Relaxed structures: C2 Ni5Ge3(001) on R3m NiS(11-20)

2 cells of Ni5Ge3(001) on 4 of NiS(11-20), with [1-10] along [0001]; the film is strained by −0.4% and −3.9% in the plane and +2.3% along its normal. The learned potential PET-MAD placed the film on the substrate, for up to three pairs of terminations. DFT then relaxed up to 6 Å on each side of the interface, with the rest of the substrate held and the rest of the film rigid, and the same atoms of each slab alone.

The interface (36 Ge, 96 Ni and 36 S atoms), relaxed in r2SCAN+rVV10:
168
Lattice="-6.2352 0 0 -1.0392 -10.9366 0 0 0 43.2" pbc="T T F"
S -4.1 -10.03 6.691
S -0.982 -10.03 6.691
S -5.139 -4.561 6.691
S -2.022 -4.561 6.691
Ni -6.735 -6.003 7.451
Ni -3.618 -6.003 7.451
Ni -4.657 -0.535 7.451
Ni -1.539 -0.535 7.451
Ni -5.58 -9.172 8.075
Ni -2.462 -9.172 8.075
Ni -3.502 -3.703 8.075
Ni -0.384 -3.703 8.075
S -5.197 -7.117 8.401
S -2.079 -7.117 8.401
S -6.236 -1.648 8.401
S -3.119 -1.648 8.401
S -5.711 -9.992 10.089
S -2.593 -9.992 10.089
S -3.632 -4.524 10.089
S -0.515 -4.524 10.089
Ni -5.229 -6.188 10.424
Ni -2.112 -6.188 10.424
Ni -6.269 -0.72 10.424
Ni -3.151 -0.72 10.424
Ni -4.16 -9.497 11.657
Ni -1.043 -9.497 11.657
S -6.828 -7.308 11.657
S -3.71 -7.308 11.657
Ni -5.199 -4.029 11.657
Ni -2.082 -4.029 11.657
S -4.75 -1.84 11.657
S -1.632 -1.84 11.657
Ni -5.199 -6.188 12.903
Ni -2.082 -6.188 12.903
Ni -6.239 -0.72 12.903
Ni -3.121 -0.72 12.903
S -5.789 -10.017 13.25
S -2.671 -10.017 13.25
S -3.71 -4.548 13.25
S -0.593 -4.548 13.25
S -4.73 -7.307 14.785
S -1.613 -7.293 14.805
S -5.795 -1.832 14.787
S -2.685 -1.807 14.779
Ni -4.159 -3.456 15.142
Ni -1.08 -3.444 15.145
Ni -6.224 -8.932 15.162
Ni -3.115 -8.921 15.164
Ni -6.213 -6.766 16.342
S -4.757 -10.024 16.45
S -1.603 -10.02 16.395
Ni -3.068 -6.771 16.402
S -5.84 -4.569 16.392
S -2.694 -4.578 16.387
Ni -4.157 -1.303 16.358
Ni -1.021 -1.264 16.354
Ni -1.123 -3.392 17.638
Ni -6.187 -8.851 17.707
Ni -3.056 -8.909 17.68
Ni -4.133 -3.437 17.659
S -4.64 -7.232 17.928
S -2.625 -1.769 17.912
S -5.698 -1.8 18.016
S -1.522 -7.205 18.109
Ni -5.771 -5.396 18.497
S -2.561 -10.202 19.441
S -3.993 -4.702 19.538
Ni -3.324 -0.482 19.5
Ni -5.896 -0.435 19.622
S -5.59 -9.639 19.848
S -0.912 -4.088 19.768
Ni -1.989 -5.984 20.009
Ni -4.954 -2.742 20.201
Ni -2.667 -8.448 20.772
Ni -5.69 -5.346 20.961
Ge -0.707 -7.347 21.43
Ge -3.15 -1.921 21.405
Ni -1.612 -0.244 21.351
Ni -6.937 -9.744 21.609
Ni -3.445 -4.251 21.627
Ni -4.941 -8.48 21.685
Ni -1.083 -3.069 21.727
Ge -3.606 -6.627 21.883
Ge -5.826 -1.284 21.907
Ni -4.958 -10.917 22.585
Ni -1.439 -5.431 22.564
Ge -2.802 -9.542 22.945
Ge -5.422 -4.189 22.974
Ni -5.754 -6.712 23.451
Ni -2.119 -1.293 23.561
Ni -6.138 -0.004 23.828
Ge -5.909 -9.012 23.948
Ni -3.547 -5.457 23.88
Ge -2.265 -3.552 23.974
Ni -6.331 -2.423 24.202
Ni -3.783 -7.866 24.271
Ge -1.632 -6.763 24.608
Ge -4.22 -1.274 24.656
Ni -4.026 -10.252 24.855
Ni -6.645 -4.824 24.865
Ni -1.787 -9.038 25.161
Ni -4.395 -3.575 25.185
Ge -4.787 -6.152 25.731
Ge -1.128 -0.681 25.721
Ni -6.188 -10.248 26.226
Ni -2.55 -4.78 26.226
Ni -2.766 -7.283 26.625
Ni -5.364 -1.814 26.625
Ge -4.161 -9.091 26.828
Ge -0.524 -3.623 26.828
Ni -0.613 -5.983 27.073
Ni -3.211 -0.514 27.073
Ge -6.943 -8.34 27.352
Ge -3.306 -2.872 27.352
Ni -2.111 -10.147 27.573
Ni -4.709 -4.679 27.573
Ni -4.921 -7.184 27.954
Ni -1.284 -1.716 27.954
Ge -2.687 -5.821 28.464
Ge -5.285 -0.352 28.464
Ni -3.063 -8.346 29.035
Ni -5.661 -2.878 29.035
Ni -0.816 -7.135 29.339
Ni -3.414 -1.667 29.339
Ge -3.266 -10.643 29.564
Ge -5.864 -5.174 29.564
Ni -1.094 -9.531 29.851
Ni -3.692 -4.063 29.851
Ge -5.17 -8.422 30.149
Ge -1.532 -2.953 30.149
Ni -3.981 -6.457 30.341
Ni -0.344 -0.989 30.341
Ni -5.373 -10.727 30.674
Ni -1.736 -5.259 30.674
Ge -2.098 -7.776 31.231
Ge -4.696 -2.308 31.231
Ni -6.108 -6.367 31.771
Ni -2.471 -0.899 31.771
Ni -6.354 -8.88 32.083
Ni -2.717 -3.412 32.083
Ge -1.313 -10.862 32.354
Ge -3.911 -5.394 32.354
Ni -4.169 -7.733 32.47
Ni -0.532 -2.265 32.47
Ge -4.412 -10.056 33.018
Ge -0.775 -4.588 33.018
Ni -2.284 -9.043 33.31
Ni -2.042 -6.582 33.348
Ni -4.882 -3.575 33.31
Ni -4.64 -1.114 33.348
Ge -6.069 -7.427 33.953
Ge -2.432 -1.959 33.953
Ni -6.509 -9.894 34.372
Ni -2.872 -4.426 34.372
Ni -4.042 -8.532 34.884
Ni -0.404 -3.064 34.884
Ni -0.99 -5.482 35.473
Ni -3.588 -0.013 35.473
Ge -2.42 -10.044 35.634
Ni -1.363 -8.008 35.605
Ge -3.099 -6.509 35.607
Ge -5.018 -4.575 35.634
Ni -3.961 -2.54 35.605
Ge -5.697 -1.04 35.607
Ni -5.337 -6.81 36.086
Ni -1.7 -1.342 36.086
Ge -5.679 -9.097 36.55
Ge -2.041 -3.628 36.55

The strained slab of C2 Ni5Ge3(001) alone (36 Ge and 60 Ni atoms), relaxed in r2SCAN+rVV10:
96
Lattice="-6.2352 0 0 -1.0392 -10.9366 0 0 0 28.8" pbc="T T F"
Ni -2.537 -8.576 6.615
Ni -5.135 -3.108 6.615
Ge -6.788 -7.361 6.909
Ge -3.151 -1.892 6.909
Ni -5.267 -5.642 6.999
Ni -1.63 -0.174 6.999
Ge -3.186 -6.489 7.155
Ge -5.784 -1.021 7.155
Ni -6.84 -9.637 7.412
Ni -3.203 -4.168 7.412
Ni -4.738 -8.261 7.687
Ni -1.101 -2.793 7.687
Ni -4.916 -10.88 8.169
Ni -1.279 -5.412 8.169
Ge -2.854 -9.57 8.655
Ge -5.452 -4.102 8.655
Ni -5.818 -6.758 9.294
Ni -2.181 -1.29 9.294
Ni -3.572 -5.582 9.392
Ni -6.17 -0.114 9.393
Ge -5.95 -9.069 9.633
Ge -2.313 -3.6 9.633
Ni -3.84 -7.918 10.094
Ni -6.438 -2.45 10.094
Ge -1.71 -6.778 10.245
Ge -4.307 -1.31 10.245
Ni -4.093 -10.31 10.546
Ni -6.692 -4.842 10.546
Ni -1.806 -9.101 10.807
Ni -4.404 -3.633 10.807
Ge -4.784 -6.122 11.388
Ge -1.147 -0.654 11.388
Ni -6.204 -10.261 11.901
Ni -2.566 -4.793 11.901
Ni -2.782 -7.295 12.301
Ni -5.38 -1.827 12.301
Ge -4.177 -9.104 12.503
Ge -0.54 -3.636 12.503
Ni -0.629 -5.995 12.749
Ni -3.227 -0.527 12.749
Ge -6.959 -8.353 13.028
Ge -3.322 -2.885 13.028
Ni -2.127 -10.16 13.249
Ni -4.725 -4.691 13.249
Ni -4.937 -7.197 13.63
Ni -1.3 -1.729 13.63
Ge -2.702 -5.833 14.14
Ge -5.3 -0.365 14.14
Ni -3.079 -8.359 14.71
Ni -5.677 -2.891 14.71
Ni -0.831 -7.148 15.015
Ni -3.429 -1.679 15.015
Ge -3.281 -10.655 15.239
Ge -5.88 -5.187 15.239
Ni -1.11 -9.544 15.526
Ni -3.708 -4.075 15.526
Ge -5.185 -8.434 15.824
Ge -1.548 -2.966 15.824
Ni -3.997 -6.47 16.016
Ni -0.36 -1.002 16.016
Ni -5.389 -10.74 16.349
Ni -1.752 -5.271 16.349
Ge -2.114 -7.789 16.906
Ge -4.712 -2.321 16.906
Ni -6.124 -6.38 17.447
Ni -2.487 -0.912 17.447
Ni -6.37 -8.893 17.758
Ni -2.733 -3.425 17.758
Ge -1.329 -10.875 18.03
Ge -3.927 -5.406 18.03
Ni -4.185 -7.746 18.145
Ni -0.548 -2.277 18.145
Ge -4.428 -10.069 18.693
Ge -0.791 -4.601 18.693
Ni -2.3 -9.056 18.985
Ni -2.058 -6.595 19.024
Ni -4.898 -3.587 18.985
Ni -4.656 -1.127 19.024
Ge -6.085 -7.44 19.628
Ge -2.448 -1.971 19.628
Ni -6.525 -9.907 20.047
Ni -2.888 -4.438 20.047
Ni -4.058 -8.545 20.56
Ni -0.42 -3.076 20.56
Ni -1.006 -5.495 21.148
Ni -3.604 -0.026 21.148
Ge -2.436 -10.057 21.309
Ni -1.379 -8.021 21.28
Ge -3.115 -6.521 21.282
Ge -5.034 -4.588 21.309
Ni -3.977 -2.553 21.28
Ge -5.713 -1.053 21.282
Ni -5.353 -6.823 21.761
Ni -1.716 -1.355 21.761
Ge -5.694 -9.109 22.225
Ge -2.057 -3.641 22.225

The interface (36 Ge, 96 Ni and 36 S atoms), relaxed in r2SCAN+rVV10:
168
Lattice="-6.2352 0 0 -1.0392 -10.9366 0 0 0 43.2" pbc="T T F"
S -4.1 -10.03 6.588
S -0.982 -10.03 6.588
S -5.139 -4.561 6.588
S -2.022 -4.561 6.588
Ni -6.735 -6.003 7.348
Ni -3.618 -6.003 7.348
Ni -4.657 -0.535 7.348
Ni -1.539 -0.535 7.348
Ni -5.58 -9.172 7.973
Ni -2.462 -9.172 7.973
Ni -3.502 -3.703 7.973
Ni -0.384 -3.703 7.973
S -5.197 -7.117 8.298
S -2.079 -7.117 8.298
S -6.236 -1.648 8.298
S -3.119 -1.648 8.298
S -5.711 -9.992 9.986
S -2.593 -9.992 9.986
S -3.632 -4.524 9.986
S -0.515 -4.524 9.986
Ni -5.229 -6.188 10.322
Ni -2.112 -6.188 10.322
Ni -6.269 -0.72 10.322
Ni -3.151 -0.72 10.322
Ni -4.16 -9.497 11.554
Ni -1.043 -9.497 11.554
S -6.828 -7.308 11.554
S -3.71 -7.308 11.554
Ni -5.199 -4.029 11.554
Ni -2.082 -4.029 11.554
S -4.75 -1.84 11.554
S -1.632 -1.84 11.554
Ni -5.199 -6.188 12.8
Ni -2.082 -6.188 12.8
Ni -6.239 -0.72 12.8
Ni -3.121 -0.72 12.8
S -5.789 -10.017 13.147
S -2.671 -10.017 13.147
S -3.71 -4.548 13.147
S -0.593 -4.548 13.147
S -4.763 -7.378 14.642
S -5.785 -1.808 14.703
S -2.647 -1.829 14.695
S -1.665 -7.21 14.791
Ni -6.39 -8.892 15.039
Ni -4.122 -3.462 15.024
Ni -1.043 -3.435 15.032
Ni -3.114 -8.926 15.056
S -4.885 -10.059 16.134
Ni -6.206 -6.699 16.173
S -5.767 -4.551 16.21
Ni -3.197 -6.779 16.323
S -2.67 -4.621 16.334
Ni -4.109 -1.314 16.277
Ni -0.994 -1.302 16.328
S -1.779 -10.051 16.47
Ni -3.532 -9.023 17.539
Ni -6.315 -8.899 17.541
Ni -0.976 -3.478 17.516
Ni -4.149 -3.448 17.497
S -4.905 -7.162 17.879
S -5.633 -1.828 17.871
S -2.489 -1.892 17.958
S -1.915 -7.957 18.565
S -4.853 -9.98 19.135
S -0.91 -4.906 19.184
Ni -2.709 -6.088 19.532
S -4.069 -4.403 19.509
Ni -5.226 -0.633 19.61
Ni -5.326 -6.103 19.814
Ni -2.68 -0.856 19.907
S -1.869 -10.724 20.378
Ni -1.926 -8.389 20.71
Ni -4.325 -2.734 20.81
Ni -6.586 -4.119 21.076
Ni -4.284 -9.564 21.16
Ge -5.926 -7.989 21.399
Ge -1.622 -6.128 21.605
Ni -0.154 -1.606 21.623
Ni -3.778 -7.128 21.673
Ge -2.175 -2.803 21.743
Ge -4.201 -0.69 21.785
Ni -3.552 -4.716 21.939
Ni -7.012 -10.027 22.123
Ni -5.735 -5.895 22.576
Ni -1.998 -0.332 22.553
Ge -2.808 -8.859 22.986
Ge -5.389 -3.404 22.956
Ni -1.506 -4.839 23.571
Ni -5.097 -10.324 23.672
Ni -4.932 -7.891 23.761
Ni -1.202 -2.366 23.859
Ge -3.629 -5.94 24.008
Ge -6.175 -0.447 24.105
Ni -3.412 -3.56 24.292
Ni -7.052 -9.055 24.451
Ge -6.842 -6.702 24.64
Ge -3.166 -1.244 24.672
Ni -2.954 -10.249 24.914
Ni -5.562 -4.782 24.892
Ni -2.739 -7.739 25.205
Ni -5.304 -2.303 25.242
Ge -4.967 -9.145 25.777
Ge -1.359 -3.726 25.767
Ni -4.605 -6.658 26.335
Ni -0.968 -1.19 26.335
Ni -6.852 -7.869 26.639
Ni -3.215 -2.401 26.639
Ge -1.804 -9.83 26.864
Ge -4.402 -4.362 26.864
Ni -6.574 -5.473 27.151
Ni -2.937 -0.005 27.151
Ge -2.498 -6.583 27.449
Ge -5.096 -1.115 27.449
Ni -3.686 -8.547 27.641
Ni -6.285 -3.079 27.641
Ni -5.932 -9.746 27.974
Ni -2.295 -4.277 27.974
Ge -5.57 -7.228 28.531
Ge -1.933 -1.76 28.531
Ni -1.553 -8.571 29.041
Ni -4.151 -3.102 29.041
Ni -1.337 -6.068 29.44
Ni -3.935 -0.6 29.44
Ge -3.579 -9.728 29.642
Ge -6.177 -4.26 29.642
Ni -3.49 -7.368 29.888
Ni -6.088 -1.9 29.888
Ge -7.032 -10.479 30.167
Ge -3.395 -5.011 30.167
Ni -5.63 -8.672 30.388
Ni -1.992 -3.204 30.388
Ni -5.417 -6.167 30.769
Ni -1.78 -0.699 30.769
Ge -1.416 -7.53 31.279
Ge -4.014 -2.062 31.279
Ni -4.664 -10.511 31.867
Ni -1.027 -5.043 31.867
Ni -3.302 -6.256 32.106
Ni -5.9 -0.788 32.106
Ge -4.637 -8.151 32.413
Ge -1 -2.682 32.413
Ni -6.734 -9.323 32.529
Ni -3.097 -3.855 32.529
Ge -2.601 -10.524 33.066
Ge -5.199 -5.055 33.066
Ni -2.511 -8.209 33.347
Ni -5.109 -2.741 33.347
Ni -6.523 -7.005 33.442
Ni -2.885 -1.537 33.442
Ge -5.701 -10.935 33.988
Ge -2.064 -5.467 33.988
Ni -4.151 -6.815 34.427
Ni -0.514 -1.347 34.427
Ni -1.311 -9.579 34.946
Ni -3.909 -4.111 34.946
Ge -6.01 -7.926 35.644
Ni -5.894 -5.632 35.596
Ge -2.372 -2.458 35.644
Ni -2.256 -0.163 35.596
Ge -3.425 -8.782 35.703
Ni -1.91 -7.06 35.656
Ge -6.023 -3.314 35.703
Ni -4.508 -1.592 35.656
Ni -5.369 -10.049 36.121
Ni -1.732 -4.58 36.121
Ge -3.715 -5.794 36.634
Ge -0.077 -0.326 36.634

The strained slab of C2 Ni5Ge3(001) alone (36 Ge and 60 Ni atoms), relaxed in r2SCAN+rVV10:
96
Lattice="-6.2352 0 0 -1.0392 -10.9366 0 0 0 28.8" pbc="T T F"
Ni -1.943 -8.264 6.627
Ni -4.541 -2.796 6.627
Ni -4.216 -9.458 6.872
Ge -1.697 -6.009 6.922
Ni -0.579 -3.99 6.872
Ge -4.295 -0.54 6.922
Ge -5.961 -8.053 7.231
Ge -2.324 -2.584 7.23
Ni -3.816 -7.04 7.403
Ni -0.178 -1.572 7.402
Ni -7.078 -10.1 7.682
Ni -3.44 -4.632 7.682
Ni -5.8 -5.865 8.147
Ni -2.163 -0.397 8.147
Ge -2.85 -8.929 8.635
Ge -5.447 -3.46 8.635
Ni -5.159 -10.313 9.223
Ni -1.522 -4.845 9.223
Ni -4.988 -7.842 9.479
Ni -1.351 -2.374 9.479
Ge -3.613 -5.968 9.628
Ge -6.211 -0.5 9.628
Ni -0.865 -9.097 10.038
Ni -3.463 -3.628 10.039
Ge -0.717 -6.74 10.223
Ge -3.315 -1.271 10.223
Ni -3.002 -10.345 10.516
Ni -5.6 -4.877 10.516
Ni -2.797 -7.824 10.844
Ni -5.395 -2.356 10.844
Ge -5.018 -9.218 11.38
Ge -1.381 -3.75 11.38
Ni -4.648 -6.69 11.94
Ni -1.011 -1.222 11.94
Ni -6.895 -7.902 12.245
Ni -3.258 -2.433 12.245
Ge -1.847 -9.862 12.469
Ge -4.445 -4.394 12.469
Ni -6.617 -5.506 12.756
Ni -2.98 -0.038 12.756
Ge -2.541 -6.615 13.055
Ge -5.139 -1.147 13.055
Ni -3.73 -8.58 13.246
Ni -6.328 -3.111 13.246
Ni -5.975 -9.778 13.579
Ni -2.338 -4.31 13.579
Ge -5.613 -7.261 14.136
Ge -1.976 -1.792 14.136
Ni -1.596 -8.603 14.646
Ni -4.194 -3.135 14.646
Ni -1.38 -6.101 15.046
Ni -3.979 -0.633 15.046
Ge -3.622 -9.761 15.248
Ge -6.22 -4.292 15.248
Ni -3.533 -7.401 15.494
Ni -6.131 -1.933 15.494
Ge -7.075 -10.512 15.772
Ge -3.438 -5.043 15.772
Ni -5.673 -8.705 15.994
Ni -2.035 -3.236 15.994
Ni -5.461 -6.199 16.375
Ni -1.823 -0.731 16.375
Ge -1.46 -7.563 16.884
Ge -4.058 -2.095 16.884
Ni -4.707 -10.544 17.472
Ni -1.07 -5.075 17.472
Ni -3.345 -6.288 17.711
Ni -5.943 -0.82 17.711
Ge -4.681 -8.183 18.019
Ge -1.043 -2.715 18.019
Ni -6.777 -9.355 18.134
Ni -3.14 -3.887 18.134
Ge -2.644 -10.556 18.672
Ge -5.242 -5.088 18.672
Ni -2.554 -8.242 18.953
Ni -6.566 -7.037 19.047
Ni -5.152 -2.773 18.953
Ni -2.929 -1.569 19.047
Ge -2.107 -5.5 19.593
Ge -4.705 -0.031 19.593
Ni -4.195 -6.847 20.033
Ni -0.557 -1.379 20.033
Ni -1.355 -9.612 20.552
Ni -3.953 -4.144 20.552
Ge -6.053 -7.958 21.25
Ni -5.937 -5.664 21.202
Ge -2.416 -2.49 21.25
Ni -2.3 -0.196 21.202
Ge -3.468 -8.814 21.309
Ni -1.953 -7.092 21.262
Ge -6.066 -3.346 21.309
Ni -4.551 -1.624 21.262
Ni -5.412 -10.081 21.726
Ni -1.775 -4.613 21.726
Ge -3.758 -5.826 22.239
Ge -0.121 -0.358 22.239

The interface (36 Ge, 96 Ni and 36 S atoms), relaxed in r2SCAN+rVV10:
168
Lattice="-6.2352 0 0 -1.0392 -10.9366 0 0 0 43.2" pbc="T T F"
S -6.166 -10.261 6.674
S -3.049 -10.261 6.674
S -4.088 -4.793 6.674
S -0.97 -4.793 6.674
Ni -5.681 -6.23 7.307
Ni -2.564 -6.23 7.307
Ni -3.603 -0.761 7.307
Ni -0.485 -0.761 7.307
S -4.139 -7.402 8.228
S -1.021 -7.402 8.228
S -5.178 -1.934 8.228
S -2.06 -1.934 8.228
Ni -4.278 -9.557 8.43
Ni -1.16 -9.557 8.43
Ni -5.317 -4.088 8.43
Ni -2.199 -4.088 8.43
Ni -5.187 -6.136 9.772
Ni -2.069 -6.136 9.772
Ni -6.226 -0.667 9.772
Ni -3.109 -0.667 9.772
S -5.815 -9.99 9.994
S -2.697 -9.99 9.994
S -3.736 -4.522 9.994
S -0.619 -4.522 9.994
S -4.75 -7.282 11.576
S -1.632 -7.282 11.576
S -5.789 -1.814 11.576
S -2.671 -1.814 11.576
Ni -6.239 -8.922 11.923
Ni -3.121 -8.922 11.923
Ni -4.16 -3.454 11.923
Ni -1.043 -3.454 11.923
S -4.75 -10.042 13.17
S -1.632 -10.042 13.17
Ni -6.239 -6.763 13.17
Ni -3.121 -6.763 13.17
S -5.789 -4.574 13.17
S -2.671 -4.574 13.17
Ni -4.16 -1.295 13.17
Ni -1.043 -1.295 13.17
Ni -6.239 -8.922 14.417
Ni -3.121 -8.922 14.417
Ni -4.16 -3.454 14.417
Ni -1.043 -3.454 14.417
S -2.659 -1.787 14.708
S -4.742 -7.297 14.772
S -1.623 -7.299 14.771
S -5.788 -1.827 14.803
S -5.78 -10.084 16.313
S -0.607 -4.64 16.259
S -3.768 -4.505 16.323
S -2.602 -9.924 16.38
Ni -3.054 -0.594 16.486
Ni -5.168 -6.197 16.665
Ni -2.109 -6.243 16.666
Ni -0.084 -0.725 16.715
S -1.95 -1.923 17.749
Ni -2.054 -4.096 17.814
Ni -5.315 -4.034 17.887
Ni -4.086 -9.505 17.957
Ni -0.923 -9.53 17.963
S -6.822 -7.329 17.996
S -3.726 -7.315 17.972
S -5.262 -1.856 18.298
Ni -3.404 -0.942 19.001
Ni -5.218 -6.202 19.176
Ni -2.099 -6.213 19.18
Ni -0.768 -0.849 19.166
S -3.637 -4.271 19.341
S -0.56 -4.616 19.506
S -5.539 -10.023 19.586
S -2.427 -9.679 19.675
Ni -6.835 -8.142 20.227
Ni -3.195 -2.804 20.872
Ni -7.197 -10.678 21.111
Ni -3.552 -5.4 21.124
Ge -4.897 -7.255 21.311
Ge -1.112 -1.811 21.289
Ni -1.252 -4.195 21.541
Ni -2.752 -8.548 21.648
Ni -5.077 -9.53 21.706
Ge -1.523 -6.566 21.794
Ge -4.148 -1.022 21.868
Ni -5.407 -2.983 22.105
Ni -3.078 -10.891 22.569
Ni -5.656 -5.42 22.577
Ge -7.077 -9.46 23.032
Ge -3.349 -3.975 22.957
Ni -3.71 -6.633 23.372
Ni -6.322 -1.09 23.462
Ni -1.538 -5.359 23.807
Ni -5.165 -10.817 23.886
Ge -3.903 -8.893 23.916
Ge -6.534 -3.417 24.074
Ni -1.787 -7.761 24.319
Ni -4.403 -2.3 24.401
Ge -5.844 -6.661 24.619
Ge -2.219 -1.202 24.62
Ni -4.605 -4.726 24.83
Ni -2.068 -10.177 24.871
Ni -6.02 -8.937 25.186
Ni -2.398 -3.485 25.184
Ge -2.758 -6.021 25.716
Ge -5.382 -0.55 25.737
Ni -4.164 -10.132 26.234
Ni -0.527 -4.664 26.234
Ni -0.742 -7.166 26.634
Ni -3.34 -1.698 26.634
Ge -2.138 -8.975 26.836
Ge -4.736 -3.507 26.836
Ni -4.825 -5.866 27.082
Ni -1.188 -0.398 27.082
Ge -4.92 -8.224 27.361
Ge -1.283 -2.756 27.361
Ni -6.323 -10.031 27.582
Ni -2.686 -4.562 27.582
Ni -2.898 -7.068 27.963
Ni -5.496 -1.599 27.963
Ge -0.663 -5.704 28.473
Ge -3.261 -0.236 28.473
Ni -1.039 -8.23 29.043
Ni -3.637 -2.762 29.043
Ni -5.028 -7.019 29.348
Ni -1.39 -1.55 29.348
Ge -1.242 -10.526 29.572
Ge -3.84 -5.058 29.572
Ni -5.306 -9.415 29.859
Ni -1.669 -3.946 29.859
Ge -3.146 -8.305 30.158
Ge -5.744 -2.837 30.158
Ni -1.958 -6.341 30.349
Ni -4.556 -0.873 30.349
Ni -3.35 -10.611 30.682
Ni -5.948 -5.142 30.682
Ge -6.31 -7.66 31.239
Ge -2.672 -2.192 31.239
Ni -4.085 -6.251 31.78
Ni -0.448 -0.783 31.78
Ni -4.331 -8.764 32.092
Ni -0.694 -3.296 32.092
Ge -5.525 -10.746 32.363
Ge -1.888 -5.277 32.363
Ni -2.146 -7.617 32.478
Ni -4.744 -2.148 32.478
Ge -2.389 -9.94 33.026
Ge -4.987 -4.472 33.026
Ni -6.496 -8.927 33.318
Ni -2.859 -3.458 33.318
Ni -6.254 -6.466 33.357
Ni -2.617 -0.997 33.357
Ge -4.046 -7.311 33.961
Ge -0.408 -1.842 33.961
Ni -4.486 -9.777 34.38
Ni -0.849 -4.309 34.38
Ni -2.018 -8.416 34.893
Ni -4.617 -2.947 34.893
Ni -2.604 -10.834 35.481
Ni -5.202 -5.365 35.481
Ge -6.632 -9.928 35.642
Ni -5.575 -7.892 35.613
Ge -1.075 -6.392 35.616
Ge -2.994 -4.459 35.642
Ni -1.937 -2.424 35.613
Ge -3.673 -0.924 35.616
Ni -3.314 -6.694 36.094
Ni -5.912 -1.226 36.094
Ge -3.655 -8.98 36.558
Ge -6.253 -3.512 36.558
